Relaxed surfaces of TiVC2 (R-3m)

Miller indices refer to the conventional cell with roughly a = 3.0 Å, c = 14.7 Å. A slab's termination, or an adsorbate's site, needn't be the most stable one. Unless it was free, the lattice is the bulk crystal's, which may come from another functional.

A (0001) slab with V beyond the crystal's formula (C4Ti2V3), relaxed in r2SCAN:
9
Lattice="2.9886 0 0 -1.4943 2.5882 0 0 0 24.4899" pbc="T T F"
V 0 0 7.53
C 0 1.725 8.449
Ti 1.494 0.863 9.873
C 0 0 11.07
V 0 1.725 12.245
C 1.494 0.863 13.42
Ti 0 0 14.617
C 0 1.725 16.041
V 1.494 0.863 16.96

A (0001) slab with Ti beyond the crystal's formula (C4Ti3V2), relaxed in r2SCAN:
9
Lattice="2.9886 0 0 -1.4943 2.5882 0 0 0 24.4899" pbc="T T F"
Ti 0 0 7.484
C 0 1.725 8.569
V 1.494 0.863 9.803
C 0 0 10.978
Ti 0 1.725 12.245
C 1.494 0.863 13.512
V 0 0 14.687
C 0 1.725 15.921
Ti 1.494 0.863 17.006

A (0001) slab with C2V2 beyond the crystal's formula (C10Ti4V6), relaxed in r2SCAN:
20
Lattice="2.9886 0 0 0 5.1764 0 0 0 26.8461" pbc="T T F"
C 0 0.113 7.542
V 1.494 4.461 8.493
V 0 1.62 8.638
C 0 3.434 9.647
C 1.494 0.869 9.703
Ti 1.494 2.61 10.955
Ti 0 5.167 11.02
C 0 1.733 12.248
C 1.494 4.31 12.24
V 0 3.445 13.394
V 1.494 0.868 13.452
C 0 0.004 14.606
C 1.494 2.581 14.599
Ti 1.494 4.323 15.826
Ti 0 1.703 15.891
C 0 3.445 17.143
C 1.494 0.88 17.2
V 1.494 2.693 18.208
V 0 5.029 18.353
C 1.494 4.201 19.305
